Relaxed structures from a DFT study of the reaction Al (second layer) + Si (top layer) → Al (top layer) + Si (second layer) (direct exchange between the top two layers; the two bonded atoms swap places directly, with no adatom or vacancy to help) on clean Si(001)-2×1

They can include metastable forms and reference structures, such as a clean host or a free molecule. Learned potentials proposed many of the starting structures, and made any amorphous part.

A slab (AlH32Si111, net moment 1 μB), relaxed in r2SCAN+rVV10 with the first 64 atoms held:
144
Lattice="15.3748 0 0 0 15.3748 0 0 0 22.5" pbc="T T F"
H 1.922 0.789 6
H 5.766 0.789 6
H 9.609 0.789 6
H 13.453 0.789 6
H 1.922 3.055 6
H 5.766 3.055 6
H 9.609 3.055 6
H 13.453 3.055 6
H 1.922 4.633 6
H 5.766 4.633 6
H 9.609 4.633 6
H 13.453 4.633 6
H 1.922 6.899 6
H 5.766 6.899 6
H 9.609 6.899 6
H 13.453 6.899 6
H 1.922 8.476 6
H 5.766 8.476 6
H 9.609 8.476 6
H 13.453 8.476 6
H 1.922 10.742 6
H 5.766 10.742 6
H 9.609 10.742 6
H 13.453 10.742 6
H 1.922 12.32 6
H 5.766 12.32 6
H 9.609 12.32 6
H 13.453 12.32 6
H 1.922 14.586 6
H 5.766 14.586 6
H 9.609 14.586 6
H 13.453 14.586 6
Si 1.922 1.922 6.968
Si 5.766 1.922 6.968
Si 9.609 1.922 6.968
Si 13.453 1.922 6.968
Si 1.922 5.766 6.968
Si 5.766 5.766 6.968
Si 9.609 5.766 6.968
Si 13.453 5.766 6.968
Si 1.922 9.609 6.968
Si 5.766 9.609 6.968
Si 9.609 9.609 6.968
Si 13.453 9.609 6.968
Si 1.922 13.453 6.968
Si 5.766 13.453 6.968
Si 9.609 13.453 6.968
Si 13.453 13.453 6.968
Si 0 1.922 8.327
Si 3.844 1.922 8.327
Si 7.687 1.922 8.327
Si 11.531 1.922 8.327
Si 0 5.766 8.327
Si 3.844 5.766 8.327
Si 7.687 5.766 8.327
Si 11.531 5.766 8.327
Si 0 9.609 8.327
Si 3.844 9.609 8.327
Si 7.687 9.609 8.327
Si 11.531 9.609 8.327
Si 0 13.453 8.327
Si 3.844 13.453 8.327
Si 7.687 13.453 8.327
Si 11.531 13.453 8.327
Si 7.672 0 9.684
Si 11.599 -0.001 9.68
Si 3.851 3.837 9.678
Si 15.302 3.843 9.676
Si 7.625 3.85 9.696
Si 11.524 3.853 9.7
Si 3.903 7.69 9.675
Si 7.676 7.68 9.701
Si 11.586 7.682 9.69
Si 15.355 7.69 9.681
Si 3.868 11.528 9.685
Si 7.627 11.532 9.68
Si 11.558 11.538 9.679
Si 15.323 11.533 9.676
Si 3.908 15.371 9.678
Si 15.367 15.372 9.68
Si 9.643 0.017 10.938
Si 1.88 3.834 10.931
Si 1.947 7.688 10.934
Si 1.9 11.525 10.94
Si 9.589 11.563 10.927
Si 1.958 15.369 10.941
Si 9.564 3.923 10.993
Si 9.646 7.683 10.979
Si 5.719 3.837 11.133
Si 13.419 3.849 11.135
Si 5.777 7.675 11.133
Si 13.482 7.692 11.138
Si 5.745 11.51 11.146
Si 13.441 11.54 11.127
Si 5.792 15.356 11.136
Si 13.494 15.366 11.129
Si 9.632 1.959 12.244
Si 1.871 5.759 12.245
Si 9.624 9.644 12.234
Si 1.924 1.917 12.267
Si 1.936 9.604 12.27
Si 1.933 13.447 12.265
Si 9.616 13.476 12.283
Si 9.588 5.814 12.422
Si 5.747 1.904 12.533
Si 13.48 1.914 12.52
Si 5.668 5.754 12.524
Si 13.482 9.628 12.529
Si 5.771 13.433 12.549
Si 13.469 13.451 12.547
Si 13.47 5.77 12.55
Si 5.789 9.583 12.555
Si 7.799 1.841 13.744
Si 3.735 1.803 13.811
Si 11.459 1.818 13.751
Si 0.11 2.023 13.801
Si 0.098 5.654 13.802
Si 3.666 5.865 13.76
Si 3.756 9.481 13.805
Si 7.849 9.648 13.769
Si 11.455 9.57 13.754
Si 0.12 9.72 13.803
Si 7.78 13.248 13.831
Si 0.121 13.339 13.802
Si 3.745 13.544 13.802
Si 11.448 13.576 13.811
Si 11.499 5.909 13.856
Al 7.569 5.64 14.032
Si 2.831 3.832 14.527
Si 0.991 7.685 14.531
Si 2.873 11.51 14.537
Si 10.527 11.561 14.528
Si 8.732 15.232 14.506
Si 0.998 15.371 14.536
Si 10.715 3.848 14.579
Si 8.691 7.644 14.638
Si 8.462 3.66 15.051
Si 10.951 7.774 15.204
Si 10.945 0.022 15.259
Si 0.611 3.837 15.263
Si 3.211 7.665 15.254
Si 8.308 11.447 15.273
Si 0.65 11.527 15.264
Si 3.221 15.36 15.263

A slab (AlH32Si111, net moment 1 μB), relaxed in r2SCAN+rVV10 with the first 64 atoms held:
144
Lattice="15.3748 0 0 0 15.3748 0 0 0 22.5" pbc="T T F"
H 1.922 0.789 6
H 5.766 0.789 6
H 9.609 0.789 6
H 13.453 0.789 6
H 1.922 3.055 6
H 5.766 3.055 6
H 9.609 3.055 6
H 13.453 3.055 6
H 1.922 4.633 6
H 5.766 4.633 6
H 9.609 4.633 6
H 13.453 4.633 6
H 1.922 6.899 6
H 5.766 6.899 6
H 9.609 6.899 6
H 13.453 6.899 6
H 1.922 8.476 6
H 5.766 8.476 6
H 9.609 8.476 6
H 13.453 8.476 6
H 1.922 10.742 6
H 5.766 10.742 6
H 9.609 10.742 6
H 13.453 10.742 6
H 1.922 12.32 6
H 5.766 12.32 6
H 9.609 12.32 6
H 13.453 12.32 6
H 1.922 14.586 6
H 5.766 14.586 6
H 9.609 14.586 6
H 13.453 14.586 6
Si 1.922 1.922 6.968
Si 5.766 1.922 6.968
Si 9.609 1.922 6.968
Si 13.453 1.922 6.968
Si 1.922 5.766 6.968
Si 5.766 5.766 6.968
Si 9.609 5.766 6.968
Si 13.453 5.766 6.968
Si 1.922 9.609 6.968
Si 5.766 9.609 6.968
Si 9.609 9.609 6.968
Si 13.453 9.609 6.968
Si 1.922 13.453 6.968
Si 5.766 13.453 6.968
Si 9.609 13.453 6.968
Si 13.453 13.453 6.968
Si 0 1.922 8.327
Si 3.844 1.922 8.327
Si 7.687 1.922 8.327
Si 11.531 1.922 8.327
Si 0 5.766 8.327
Si 3.844 5.766 8.327
Si 7.687 5.766 8.327
Si 11.531 5.766 8.327
Si 0 9.609 8.327
Si 3.844 9.609 8.327
Si 7.687 9.609 8.327
Si 11.531 9.609 8.327
Si 0 13.453 8.327
Si 3.844 13.453 8.327
Si 7.687 13.453 8.327
Si 11.531 13.453 8.327
Si 3.868 0.002 9.686
Si 7.627 -0.001 9.681
Si 3.903 3.841 9.675
Si 11.586 3.849 9.69
Si 15.355 3.841 9.681
Si 7.676 3.851 9.701
Si 3.852 7.694 9.678
Si 7.625 7.681 9.696
Si 11.524 7.678 9.7
Si 15.302 7.688 9.676
Si 3.908 11.535 9.678
Si 7.671 11.531 9.684
Si 11.599 11.532 9.68
Si 15.367 11.534 9.68
Si 11.558 15.367 9.68
Si 15.323 15.372 9.676
Si 1.899 0.005 10.94
Si 1.947 3.844 10.934
Si 1.88 7.697 10.931
Si 1.958 11.537 10.941
Si 9.643 11.514 10.938
Si 9.589 15.343 10.927
Si 9.646 3.849 10.978
Si 9.564 7.608 10.993
Si 5.745 0.021 11.146
Si 13.482 3.839 11.138
Si 5.777 3.856 11.133
Si 5.719 7.693 11.133
Si 13.419 7.682 11.135
Si 5.792 11.549 11.136
Si 13.494 11.54 11.129
Si 13.44 15.366 11.127
Si 9.623 1.888 12.234
Si 1.872 5.772 12.246
Si 9.633 9.572 12.243
Si 1.935 1.927 12.269
Si 1.925 9.614 12.266
Si 9.616 13.429 12.284
Si 1.933 13.459 12.266
Si 9.587 5.718 12.422
Si 13.482 1.904 12.529
Si 5.668 5.777 12.524
Si 5.747 9.627 12.533
Si 13.48 9.618 12.521
Si 5.771 13.473 12.548
Si 13.469 13.455 12.547
Si 5.789 1.948 12.556
Si 13.469 5.761 12.55
Si 7.799 9.688 13.743
Si 0.119 1.81 13.802
Si 7.849 1.881 13.769
Si 11.454 1.965 13.754
Si 3.755 2.05 13.805
Si 3.667 5.666 13.76
Si 0.097 5.876 13.802
Si 0.111 9.507 13.8
Si 3.734 9.729 13.811
Si 11.459 9.716 13.752
Si 11.448 13.332 13.811
Si 3.746 13.362 13.803
Si 0.121 13.565 13.803
Si 7.78 13.656 13.83
Si 11.499 5.623 13.857
Al 7.569 5.888 14.032
Si 2.872 0.021 14.537
Si 0.99 3.845 14.531
Si 2.831 7.7 14.527
Si 0.998 11.534 14.536
Si 8.733 11.672 14.505
Si 10.527 15.348 14.528
Si 8.691 3.885 14.639
Si 10.716 7.684 14.579
Si 8.463 7.87 15.05
Si 10.952 3.759 15.207
Si 0.649 0.003 15.265
Si 8.308 0.082 15.272
Si 3.211 3.866 15.253
Si 0.611 7.693 15.262
Si 3.221 11.546 15.264
Si 10.945 11.512 15.26

A slab (AlH32Si111, net moment 1 μB), relaxed in r2SCAN+rVV10 with the first 64 atoms held:
144
Lattice="15.3748 0 0 0 15.3748 0 0 0 22.5" pbc="T T F"
H 1.922 0.789 6
H 5.766 0.789 6
H 9.609 0.789 6
H 13.453 0.789 6
H 1.922 3.055 6
H 5.766 3.055 6
H 9.609 3.055 6
H 13.453 3.055 6
H 1.922 4.633 6
H 5.766 4.633 6
H 9.609 4.633 6
H 13.453 4.633 6
H 1.922 6.899 6
H 5.766 6.899 6
H 9.609 6.899 6
H 13.453 6.899 6
H 1.922 8.476 6
H 5.766 8.476 6
H 9.609 8.476 6
H 13.453 8.476 6
H 1.922 10.742 6
H 5.766 10.742 6
H 9.609 10.742 6
H 13.453 10.742 6
H 1.922 12.32 6
H 5.766 12.32 6
H 9.609 12.32 6
H 13.453 12.32 6
H 1.922 14.586 6
H 5.766 14.586 6
H 9.609 14.586 6
H 13.453 14.586 6
Si 1.922 1.922 6.968
Si 5.766 1.922 6.968
Si 9.609 1.922 6.968
Si 13.453 1.922 6.968
Si 1.922 5.766 6.968
Si 5.766 5.766 6.968
Si 9.609 5.766 6.968
Si 13.453 5.766 6.968
Si 1.922 9.609 6.968
Si 5.766 9.609 6.968
Si 9.609 9.609 6.968
Si 13.453 9.609 6.968
Si 1.922 13.453 6.968
Si 5.766 13.453 6.968
Si 9.609 13.453 6.968
Si 13.453 13.453 6.968
Si 0 1.922 8.327
Si 3.844 1.922 8.327
Si 7.687 1.922 8.327
Si 11.531 1.922 8.327
Si 0 5.766 8.327
Si 3.844 5.766 8.327
Si 7.687 5.766 8.327
Si 11.531 5.766 8.327
Si 0 9.609 8.327
Si 3.844 9.609 8.327
Si 7.687 9.609 8.327
Si 11.531 9.609 8.327
Si 0 13.453 8.327
Si 3.844 13.453 8.327
Si 7.687 13.453 8.327
Si 11.531 13.453 8.327
Si 7.665 0.001 9.679
Si 11.595 0.001 9.679
Si 3.856 3.842 9.678
Si 7.633 3.847 9.686
Si 11.546 3.845 9.686
Si 15.313 3.843 9.676
Si 3.91 7.69 9.68
Si 7.684 7.682 9.702
Si 11.583 7.684 9.697
Si 15.36 7.69 9.681
Si 3.86 11.532 9.684
Si 7.63 11.529 9.689
Si 11.545 11.532 9.689
Si 15.312 11.533 9.679
Si 3.898 15.372 9.673
Si 15.359 15.373 9.679
Si 1.89 3.844 10.937
Si 1.955 7.692 10.936
Si 1.89 11.53 10.94
Si 1.95 15.371 10.937
Si 9.635 15.364 10.93
Si 9.586 3.864 10.958
Si 9.643 7.682 11
Si 9.584 11.513 10.958
Si 5.732 3.844 11.126
Si 13.43 3.847 11.131
Si 5.793 7.7 11.141
Si 13.486 7.702 11.134
Si 5.735 11.526 11.139
Si 13.429 11.535 11.134
Si 5.78 15.36 11.122
Si 13.485 15.367 11.132
Si 9.624 1.923 12.246
Si 1.918 1.92 12.26
Si 1.917 5.768 12.258
Si 1.921 9.61 12.271
Si 9.583 9.618 12.326
Si 1.92 13.452 12.266
Si 9.61 13.454 12.267
Si 9.599 5.736 12.359
Si 5.722 1.908 12.512
Si 13.473 1.916 12.525
Si 5.733 5.764 12.525
Si 13.47 5.774 12.528
Si 13.446 9.625 12.546
Si 5.76 13.452 12.543
Si 13.453 13.452 12.548
Si 5.779 9.618 12.56
Si 7.752 1.899 13.734
Si 3.723 1.809 13.802
Si 11.449 1.808 13.764
Si 0.108 2.026 13.798
Si 0.109 5.667 13.791
Si 7.708 5.755 13.82
Si 3.724 5.88 13.794
Si 3.743 9.501 13.796
Si 11.445 9.497 13.838
Si 0.099 9.72 13.8
Si 7.771 9.72 13.849
Si 0.106 13.344 13.803
Si 7.784 13.339 13.801
Si 3.735 13.56 13.799
Si 11.422 13.55 13.797
Si 11.506 5.97 13.855
Si 2.849 3.847 14.526
Si 10.736 3.894 14.503
Si 0.988 7.696 14.535
Si 2.862 11.527 14.536
Si 10.519 11.521 14.533
Si 8.71 15.321 14.524
Si 0.991 15.372 14.536
Si 8.444 3.817 14.842
Al 8.782 7.722 14.765
Si 0.626 3.848 15.246
Si 10.931 0.006 15.255
Si 3.213 7.692 15.259
Si 0.638 11.531 15.256
Si 8.299 11.554 15.26
Si 3.215 15.37 15.264
Si 11.169 7.727 15.397

A slab (AlH32Si111, net moment 1 μB), relaxed in r2SCAN+rVV10 with the first 64 atoms held:
144
Lattice="15.3748 0 0 0 15.3748 0 0 0 22.5" pbc="T T F"
H 1.922 0.789 6
H 5.766 0.789 6
H 9.609 0.789 6
H 13.453 0.789 6
H 1.922 3.055 6
H 5.766 3.055 6
H 9.609 3.055 6
H 13.453 3.055 6
H 1.922 4.633 6
H 5.766 4.633 6
H 9.609 4.633 6
H 13.453 4.633 6
H 1.922 6.899 6
H 5.766 6.899 6
H 9.609 6.899 6
H 13.453 6.899 6
H 1.922 8.476 6
H 5.766 8.476 6
H 9.609 8.476 6
H 13.453 8.476 6
H 1.922 10.742 6
H 5.766 10.742 6
H 9.609 10.742 6
H 13.453 10.742 6
H 1.922 12.32 6
H 5.766 12.32 6
H 9.609 12.32 6
H 13.453 12.32 6
H 1.922 14.586 6
H 5.766 14.586 6
H 9.609 14.586 6
H 13.453 14.586 6
Si 1.922 1.922 6.968
Si 5.766 1.922 6.968
Si 9.609 1.922 6.968
Si 13.453 1.922 6.968
Si 1.922 5.766 6.968
Si 5.766 5.766 6.968
Si 9.609 5.766 6.968
Si 13.453 5.766 6.968
Si 1.922 9.609 6.968
Si 5.766 9.609 6.968
Si 9.609 9.609 6.968
Si 13.453 9.609 6.968
Si 1.922 13.453 6.968
Si 5.766 13.453 6.968
Si 9.609 13.453 6.968
Si 13.453 13.453 6.968
Si 0 1.922 8.327
Si 3.844 1.922 8.327
Si 7.687 1.922 8.327
Si 11.531 1.922 8.327
Si 0 5.766 8.327
Si 3.844 5.766 8.327
Si 7.687 5.766 8.327
Si 11.531 5.766 8.327
Si 0 9.609 8.327
Si 3.844 9.609 8.327
Si 7.687 9.609 8.327
Si 11.531 9.609 8.327
Si 0 13.453 8.327
Si 3.844 13.453 8.327
Si 7.687 13.453 8.327
Si 11.531 13.453 8.327
Si 15.361 -0.001 9.685
Si 3.847 3.833 9.674
Si 15.303 3.84 9.671
Si 7.621 3.854 9.702
Si 11.505 3.863 9.717
Si 3.913 7.683 9.679
Si 7.676 7.682 9.694
Si 11.604 7.684 9.675
Si 15.363 7.687 9.682
Si 3.865 11.529 9.68
Si 7.626 11.533 9.679
Si 11.556 11.54 9.678
Si 15.325 11.534 9.672
Si 3.913 15.37 9.684
Si 7.67 15.373 9.686
Si 11.594 15.373 9.683
Si 9.638 0.042 10.941
Si 1.879 3.829 10.93
Si 1.957 7.684 10.936
Si 9.662 7.721 10.937
Si 1.899 11.525 10.937
Si 9.587 11.6 10.928
Si 1.957 15.372 10.941
Si 9.539 3.969 11.035
Si 5.709 3.815 11.128
Si 13.421 3.831 11.124
Si 5.79 7.644 11.143
Si 13.487 7.677 11.137
Si 5.739 11.506 11.135
Si 13.442 11.544 11.119
Si 5.799 15.351 11.149
Si 13.484 15.37 11.139
Si 1.892 5.754 12.246
Si 9.621 9.665 12.203
Si 1.923 1.916 12.273
Si 9.607 1.975 12.252
Si 1.939 9.605 12.266
Si 1.927 13.446 12.261
Si 9.607 13.503 12.299
Si 9.604 5.943 12.446
Si 13.455 1.918 12.539
Si 5.713 5.709 12.54
Si 13.498 5.74 12.535
Si 5.775 9.573 12.529
Si 13.506 9.622 12.506
Si 13.462 13.447 12.55
Si 5.774 1.895 12.554
Si 5.77 13.416 12.553
Si 7.838 9.578 13.709
Si 11.475 9.609 13.707
Si 3.745 1.793 13.811
Si 11.421 1.829 13.768
Si 7.828 1.865 13.783
Si 0.102 2.021 13.804
Si 0.116 5.637 13.802
Si 3.693 5.84 13.757
Si 11.532 5.778 13.838
Si 3.757 9.477 13.803
Si 0.127 9.716 13.8
Si 0.116 13.336 13.798
Si 3.739 13.534 13.797
Si 11.444 13.581 13.824
Si 7.77 13.201 13.85
Al 7.601 5.357 14.071
Si 2.838 3.815 14.534
Si 8.53 7.488 14.537
Si 0.992 7.675 14.524
Si 2.861 11.502 14.534
Si 10.518 11.565 14.528
Si 8.705 15.202 14.496
Si 0.993 15.368 14.533
Si 10.506 3.803 14.581
Si 10.821 7.714 14.916
Si 3.214 7.65 15.235
Si 10.915 0.02 15.264
Si 0.617 3.827 15.272
Si 8.305 11.361 15.251
Si 0.637 11.524 15.266
Si 3.215 15.35 15.257
Si 8.371 3.509 15.427

A slab (AlH32Si111, net moment 1 μB), relaxed in r2SCAN+rVV10 with the first 64 atoms held:
144
Lattice="15.3748 0 0 0 15.3748 0 0 0 22.5" pbc="T T F"
H 1.922 0.789 6
H 5.766 0.789 6
H 9.609 0.789 6
H 13.453 0.789 6
H 1.922 3.055 6
H 5.766 3.055 6
H 9.609 3.055 6
H 13.453 3.055 6
H 1.922 4.633 6
H 5.766 4.633 6
H 9.609 4.633 6
H 13.453 4.633 6
H 1.922 6.899 6
H 5.766 6.899 6
H 9.609 6.899 6
H 13.453 6.899 6
H 1.922 8.476 6
H 5.766 8.476 6
H 9.609 8.476 6
H 13.453 8.476 6
H 1.922 10.742 6
H 5.766 10.742 6
H 9.609 10.742 6
H 13.453 10.742 6
H 1.922 12.32 6
H 5.766 12.32 6
H 9.609 12.32 6
H 13.453 12.32 6
H 1.922 14.586 6
H 5.766 14.586 6
H 9.609 14.586 6
H 13.453 14.586 6
Si 1.922 1.922 6.968
Si 5.766 1.922 6.968
Si 9.609 1.922 6.968
Si 13.453 1.922 6.968
Si 1.922 5.766 6.968
Si 5.766 5.766 6.968
Si 9.609 5.766 6.968
Si 13.453 5.766 6.968
Si 1.922 9.609 6.968
Si 5.766 9.609 6.968
Si 9.609 9.609 6.968
Si 13.453 9.609 6.968
Si 1.922 13.453 6.968
Si 5.766 13.453 6.968
Si 9.609 13.453 6.968
Si 13.453 13.453 6.968
Si 0 1.922 8.327
Si 3.844 1.922 8.327
Si 7.687 1.922 8.327
Si 11.531 1.922 8.327
Si 0 5.766 8.327
Si 3.844 5.766 8.327
Si 7.687 5.766 8.327
Si 11.531 5.766 8.327
Si 0 9.609 8.327
Si 3.844 9.609 8.327
Si 7.687 9.609 8.327
Si 11.531 9.609 8.327
Si 0 13.453 8.327
Si 3.844 13.453 8.327
Si 7.687 13.453 8.327
Si 11.531 13.453 8.327
Si 7.678 0.001 9.691
Si 11.584 0.003 9.69
Si 3.865 3.844 9.686
Si 7.641 3.844 9.691
Si 11.549 3.843 9.691
Si 15.313 3.844 9.678
Si 3.899 7.694 9.671
Si 7.678 7.686 9.691
Si 11.584 7.685 9.69
Si 15.358 7.69 9.679
Si 3.859 11.531 9.686
Si 7.62 11.531 9.68
Si 11.546 11.531 9.685
Si 15.312 11.531 9.679
Si 3.9 15.369 9.671
Si 15.358 15.372 9.679
Si 1.893 3.844 10.937
Si 1.951 7.691 10.935
Si 1.889 11.531 10.941
Si 9.573 11.53 10.936
Si 1.951 15.371 10.935
Si 9.637 0.018 10.976
Si 9.59 3.843 10.971
Si 9.636 7.668 10.977
Si 5.749 3.843 11.14
Si 13.435 3.843 11.139
Si 5.781 7.708 11.117
Si 13.485 7.693 11.13
Si 5.736 11.531 11.144
Si 13.427 11.531 11.136
Si 5.781 15.354 11.117
Si 13.485 15.369 11.13
Si 1.921 1.919 12.259
Si 9.635 1.941 12.33
Si 9.636 5.744 12.33
Si 1.92 5.768 12.259
Si 1.925 9.609 12.267
Si 9.61 9.614 12.276
Si 9.61 13.447 12.276
Si 1.925 13.453 12.266
Si 5.732 1.891 12.51
Si 13.466 1.908 12.532
Si 5.732 5.796 12.51
Si 13.467 5.78 12.532
Si 13.46 9.612 12.542
Si 13.46 13.45 12.542
Si 5.768 9.612 12.554
Si 5.768 13.45 12.555
Si 3.731 1.803 13.793
Si 7.715 1.857 13.797
Si 11.474 1.863 13.819
Si 0.109 2.024 13.791
Si 0.109 5.661 13.791
Si 7.715 5.831 13.795
Si 11.475 5.824 13.818
Si 3.73 5.885 13.793
Si 3.738 9.503 13.805
Si 11.439 9.517 13.801
Si 0.109 9.714 13.802
Si 7.792 9.757 13.821
Si 0.109 13.345 13.801
Si 7.793 13.307 13.82
Si 11.438 13.547 13.801
Si 3.738 13.559 13.804
Si 0.994 -0.001 14.534
Si 2.862 3.844 14.518
Si 0.994 7.686 14.535
Si 8.739 7.768 14.505
Si 2.852 11.531 14.538
Si 8.74 15.295 14.506
Si 10.548 11.532 14.551
Al 8.7 3.844 14.737
Si 11.104 3.844 15.02
Si 10.949 0.004 15.233
Si 0.64 3.842 15.243
Si 10.948 7.684 15.229
Si 3.218 7.689 15.267
Si 0.627 11.531 15.258
Si 8.32 11.532 15.299
Si 3.218 15.373 15.266
